Relaxed surfaces of Rb2ZnTe2 (P42/mcm)

Miller indices refer to the conventional cell with roughly a = 7.4 Å, c = 7.0 Å. A slab's termination, or an adsorbate's site, needn't be the most stable one. Unless it was free, the lattice is the bulk crystal's, which may come from another functional.

A (100) slab (8 Rb, 8 Te and 4 Zn atoms), relaxed in r2SCAN+rVV10:
20
Lattice="7.0491 0 0 0 7.316 0 0 0 27.5242" pbc="T T F"
Rb 3.525 2.286 8.024
Rb 0 5.03 8.024
Te 0 1.389 8.601
Te 3.525 5.927 8.601
Zn 1.762 0 10.086
Zn 5.287 0 10.086
Te 3.525 1.464 11.558
Te 0 5.852 11.558
Rb 0 2.137 12.255
Rb 3.525 5.179 12.255
Rb 3.525 2.137 15.269
Rb 0 5.179 15.269
Te 0 1.464 15.967
Te 3.525 5.852 15.967
Zn 1.762 0 17.438
Zn 5.287 0 17.438
Te 3.525 1.389 18.923
Te 0 5.927 18.923
Rb 0 2.286 19.5
Rb 3.525 5.03 19.5

A (310) slab (20 Rb, 20 Te and 10 Zn atoms), relaxed in r2SCAN+rVV10:
50
Lattice="7.0491 0 0 0 23.1352 0 0 0 30.6036" pbc="T T F"
Rb 3.525 19.752 7.879
Te 0 19.273 8.781
Rb 0 15.591 9.388
Te 3.525 16.579 9.655
Rb 3.525 12.984 10.371
Zn 1.759 18.397 10.605
Zn 5.29 18.397 10.605
Te 0 12.374 11.222
Te 3.525 20.267 11.464
Rb 0 8.753 11.788
Rb 0 21.049 12.034
Te 3.525 9.735 12.133
Te 0 17.479 12.485
Rb 3.525 6.094 12.623
Zn 1.772 11.54 13.077
Zn 5.277 11.54 13.077
Rb 3.525 17.106 13.348
Te 0 5.478 13.437
Te 3.525 13.39 13.998
Rb 0 1.896 14.053
Te 3.525 2.813 14.328
Rb 0 14.27 14.404
Rb 3.525 22.199 14.722
Te 0 10.639 14.931
Zn 1.777 4.627 15.302
Zn 5.272 4.627 15.302
Te 0 21.75 15.673
Rb 3.525 10.19 15.882
Rb 0 18.119 16.199
Te 3.525 6.441 16.275
Rb 0 7.358 16.55
Te 3.525 19 16.605
Te 0 3.776 17.167
Rb 3.525 15.284 17.255
Zn 1.772 20.849 17.527
Zn 5.277 20.849 17.527
Rb 3.525 3.16 17.981
Te 0 14.91 18.118
Te 3.525 22.654 18.47
Rb 0 11.34 18.569
Rb 0 0.501 18.815
Te 3.525 12.122 19.14
Te 0 20.015 19.381
Zn 1.759 13.992 19.999
Zn 5.29 13.992 19.999
Rb 3.525 19.405 20.233
Te 3.525 15.81 20.949
Rb 0 16.799 21.216
Te 0 13.116 21.823
Rb 3.525 12.637 22.724

A (102) slab (16 Rb, 16 Te and 8 Zn atoms), relaxed in r2SCAN+rVV10:
40
Lattice="7.316 0 0 0 16.2414 0 0 0 27.3406" pbc="T T F"
Rb 1.765 6.244 8
Te 5.484 6.871 8.013
Rb 5.551 14.365 8
Te 1.832 14.991 8.013
Zn 0.695 0.63 9.197
Zn 6.621 8.751 9.197
Rb 5.168 3.467 9.438
Rb 2.148 11.588 9.438
Te 1.488 2.998 9.86
Te 5.828 11.119 9.86
Te 6.038 0.23 11.004
Te 1.278 8.351 11.004
Rb 4.909 7.641 11.616
Rb 2.407 15.762 11.616
Zn 0.051 2.33 12.049
Zn 7.265 10.45 12.049
Rb 2.068 5.058 12.76
Rb 5.248 13.179 12.76
Te 5.817 4.318 13.063
Te 1.499 12.439 13.063
Te 1.499 1.801 14.278
Te 5.817 9.921 14.278
Rb 5.248 1.061 14.581
Rb 2.068 9.182 14.581
Zn 7.265 3.789 15.291
Zn 0.051 11.91 15.291
Rb 4.909 6.599 15.725
Rb 2.407 14.719 15.725
Te 1.278 5.889 16.337
Te 6.038 14.009 16.337
Te 5.828 3.121 17.481
Te 1.488 11.242 17.481
Rb 2.148 2.651 17.902
Rb 5.168 10.772 17.902
Zn 6.621 5.488 18.144
Zn 0.695 13.609 18.144
Te 5.484 7.369 19.328
Rb 1.765 7.995 19.341
Te 1.832 15.49 19.328
Rb 5.551 16.116 19.341

A (101) slab (12 Rb, 12 Te and 6 Zn atoms), relaxed in r2SCAN+rVV10:
30
Lattice="7.316 0 0 0 10.1594 0 0 0 29.1135" pbc="T T F"
Rb 3.021 5.24 7.731
Te 5.186 1.894 8.011
Te 6.458 6.358 8.094
Rb 1.406 0.751 8.315
Zn 6.677 3.853 8.548
Rb 5.153 9.029 10.356
Te 1.269 3.753 10.48
Zn 0.113 6.229 10.571
Te 1.536 8.442 11.028
Rb 4.991 3.331 11.323
Te 5.828 6.375 12.855
Rb 2.178 1.161 13.134
Zn 7.314 8.596 13.223
Rb 2.057 5.759 13.483
Te 5.887 0.694 13.58
Te 1.429 8.711 15.534
Rb 5.259 3.646 15.63
Zn 0.002 0.809 15.89
Rb 5.138 8.243 15.979
Te 1.488 3.03 16.259
Rb 2.325 6.074 17.79
Te 5.78 0.963 18.086
Zn 7.203 3.176 18.542
Te 6.047 5.652 18.634
Rb 2.163 0.376 18.757
Zn 0.639 5.552 20.565
Rb 5.91 8.654 20.798
Te 0.858 3.047 21.02
Te 2.13 7.511 21.102
Rb 4.295 4.165 21.382

A (201) slab (16 Rb, 16 Te and 8 Zn atoms), relaxed in r2SCAN+rVV10:
40
Lattice="7.316 0 0 0 15.8834 0 0 0 29.4645" pbc="T T F"
Rb 2.299 13.3 8.103
Te 5.92 13.376 8.412
Zn 6.529 11.089 9.402
Rb 5.064 0.839 9.567
Te 5.322 8.904 9.569
Rb 1.587 8.371 10.068
Te 1.419 0.417 10.164
Zn 7.215 14.127 10.63
Te 1.181 11.786 11.16
Rb 2.371 3.804 11.292
Te 6.009 3.618 11.746
Rb 4.84 11.647 12.048
Zn 0.021 1.352 12.256
Rb 5.156 7.046 12.735
Te 5.776 15.044 12.748
Te 1.464 6.696 13.45
Rb 2.042 14.621 13.383
Zn 0.038 4.467 13.909
Te 1.483 2.209 14.382
Rb 2.116 10.079 14.482
Rb 5.2 1.952 14.983
Te 5.833 9.822 15.082
Zn 7.278 7.564 15.556
Te 5.852 5.335 16.015
Rb 5.274 13.293 16.081
Rb 2.16 4.985 16.729
Te 1.54 12.87 16.717
Zn 7.295 10.679 17.209
Rb 2.476 0.384 17.416
Te 1.307 8.413 17.718
Rb 4.945 8.227 18.173
Te 6.135 0.245 18.305
Zn 0.101 13.788 18.834
Te 5.897 11.614 19.3
Rb 5.729 3.66 19.397
Te 1.994 3.127 19.896
Rb 2.252 11.192 19.898
Zn 0.787 0.942 20.062
Te 1.396 14.539 21.052
Rb 5.017 14.614 21.362

A (301) slab (20 Rb, 20 Te and 10 Zn atoms), relaxed in r2SCAN+rVV10:
50
Lattice="7.316 0 0 0 22.3771 0 0 0 29.19" pbc="T T F"
Rb 2.265 20.574 8.112
Te 5.886 20.677 8.422
Rb 5.007 1.767 9.138
Te 1.37 1.451 9.733
Zn 6.514 18.547 9.711
Te 5.317 16.403 10.184
Rb 2.278 4.993 10.334
Zn 7.188 21.728 10.511
Rb 1.585 15.944 10.744
Te 5.94 4.824 10.904
Te 1.171 19.487 11.345
Rb 5.095 8.3 11.483
Zn 7.309 2.655 11.696
Te 1.449 8.084 12.107
Rb 4.837 19.458 12.268
Te 5.761 0.545 12.495
Rb 2.327 11.552 12.696
Zn 0.04 5.965 12.91
Te 5.961 11.407 13.131
Rb 2.033 0.222 13.154
Rb 5.148 14.977 13.573
Te 1.473 3.79 13.663
Zn 0.016 9.272 14.053
Rb 5.19 3.632 14.326
Te 1.445 14.73 14.307
Te 5.871 7.133 14.883
Rb 2.126 18.231 14.864
Zn 7.3 12.591 15.137
Te 5.843 18.073 15.527
Rb 2.168 6.886 15.617
Rb 5.283 21.641 16.036
Te 1.355 10.456 16.059
Zn 7.276 15.898 16.28
Rb 4.989 10.311 16.494
Te 1.555 21.319 16.695
Rb 2.479 2.405 16.922
Te 5.867 13.779 17.083
Zn 0.007 19.208 17.494
Rb 2.221 13.564 17.707
Te 6.145 2.376 17.845
Te 1.376 17.039 18.286
Rb 5.731 5.919 18.446
Zn 0.128 0.136 18.679
Rb 5.038 16.87 18.856
Te 1.999 5.46 19.006
Zn 0.802 3.316 19.479
Te 5.946 20.412 19.457
Rb 2.309 20.096 20.052
Te 1.43 1.187 20.768
Rb 5.051 1.289 21.078

A (112) slab (16 Rb, 16 Te and 8 Zn atoms), relaxed in r2SCAN+rVV10:
40
Lattice="10.3464 0 0 0 12.5195 0 0 0 27.5511" pbc="T T F"
Rb 7.609 1.326 7.193
Te 7.142 10.329 7.828
Rb 9.985 8.555 9.09
Te 0.061 2.224 9.194
Rb 5.324 7.729 9.439
Zn 5.699 11.384 9.578
Te 5.155 1.37 9.757
Zn 0.018 4.65 9.793
Te 2.005 6.159 10.657
Te 8.284 5.945 10.834
Rb 2.172 12.271 10.786
Rb 8.416 12.313 11.032
Rb 5.095 4.193 11.921
Te 5.157 10.451 12.004
Zn 5.197 0.665 12.329
Zn 10.335 6.989 12.251
Rb 10.336 3.402 12.736
Te 10.342 9.653 12.665
Rb 3.037 7.938 13.75
Te 3.136 1.662 13.756
Te 7.21 1.695 13.795
Rb 7.309 7.938 13.801
Rb 0.011 12.474 14.815
Te 0.004 6.223 14.886
Zn 5.149 2.692 15.222
Zn 0.011 8.887 15.3
Te 5.189 5.425 15.547
Rb 5.251 11.683 15.63
Rb 1.931 3.563 16.519
Te 2.062 9.931 16.717
Rb 8.174 3.605 16.765
Te 8.341 9.717 16.894
Te 5.192 1.987 17.794
Zn 10.328 11.226 17.758
Zn 4.648 4.492 17.973
Rb 5.022 8.147 18.112
Te 10.286 1.133 18.357
Rb 0.362 7.321 18.461
Te 3.204 5.547 19.723
Rb 2.737 2.03 20.358

A (210) slab (16 Rb, 16 Te and 8 Zn atoms), relaxed in r2SCAN+rVV10 with the first 22 atoms held:
40
Lattice="7.0491 0 0 0 16.359 0 0 0 31.4955" pbc="T T F"
Te 0 7.193 12.164
Te 0 12.438 12.788
Rb 0 3.654 13.148
Te 3.525 4.595 13.462
Rb 3.525 12.124 13.73
Zn 1.762 6.544 14.112
Zn 5.287 6.544 14.112
Rb 3.525 0.963 14.494
Te 3.525 8.492 14.761
Rb 0 9.434 15.075
Te 0 0.649 15.435
Te 0 5.894 16.06
Rb 0 13.469 16.42
Te 3.525 14.411 16.734
Rb 3.525 5.58 17.002
Zn 1.762 0 17.384
Zn 5.287 0 17.384
Rb 3.525 10.779 17.765
Te 3.525 1.948 18.033
Rb 0 2.89 18.347
Te 0 10.465 18.707
Te 0 15.71 19.332
Rb 3.525 14.067 7.944
Te 0 13.721 8.895
Rb 0 10.153 9.964
Te 3.525 11.148 10.119
Zn 1.766 13.083 10.816
Zn 5.283 13.083 10.816
Rb 3.525 7.619 11.237
Te 3.525 15.047 11.436
Rb 0 15.89 11.903
Rb 0 7.013 19.593
Te 3.525 7.856 20.059
Rb 3.525 15.283 20.259
Zn 1.766 9.819 20.679
Zn 5.283 9.819 20.679
Te 3.525 11.755 21.376
Rb 0 12.749 21.531
Te 0 9.181 22.6
Rb 3.525 8.835 23.551
